Relaxed crystal structures

PbO (Aem2), relaxed in optB86b-vdW:
{"group": "Aem2", "cell": {"a": 6.038, "b": 4.942, "c": 5.085}, "sites": [["Pb", "4c", 0.2302, 0.25, 0], ["O", "4c", 0.1402, 0.25, 0.454]]}

PbO (Pmn21), relaxed in optB86b-vdW:
{"group": "Pmn2_1", "cell": {"a": 3.526, "b": 6.028, "c": 3.57}, "sites": [["Pb", "2a", 0, 0.2304, 0], ["O", "2a", 0, 0.8596, 0.9338]]}

PbO (R3), relaxed in optB86b-vdW:
{"group": "R3", "cell": {"a": 7.767, "c": 9.171}, "sites": [["Pb", "3a", 0, 0, 0], ["Pb", "9b", 0.1687, 0.3457, 0.3245], ["O", "3a", 0, 0, 0.5835], ["O", "9b", 0.4107, 0.1019, 0.1978]]}

PbO (Pmmn), relaxed in optB86b-vdW:
{"group": "Pmmn", "origin": 2, "cell": {"a": 3.977, "b": 4.082, "c": 5.012}, "sites": [["Pb", "2a", 0.25, 0.25, 0.2372], ["O", "2b", 0.25, 0.75, 0.0059]]}

PbO (R3m), relaxed in optB86b-vdW:
{"group": "R3m", "cell": {"a": 3.671, "c": 9.454}, "sites": [["Pb", "3a", 0, 0, 0], ["O", "3a", 0, 0, 0.5421]]}

Pb2O3 (R3c), relaxed in optB86b-vdW:
{"group": "R3c", "cell": {"a": 6.063, "c": 14.701}, "sites": [["Pb", "6a", 0, 0, 0], ["Pb", "6a", 0, 0, 0.2324], ["O", "18b", 0.4343, 0.0303, 0.9616]]}

PbO (R3), relaxed in r2SCAN+rVV10:
{"group": "R3", "cell": {"a": 7.732, "c": 9.147}, "sites": [["Pb", "3a", 0, 0, 0], ["Pb", "9b", 0.1689, 0.3456, 0.3243], ["O", "3a", 0, 0, 0.592], ["O", "9b", 0.4162, 0.0963, 0.2003]]}
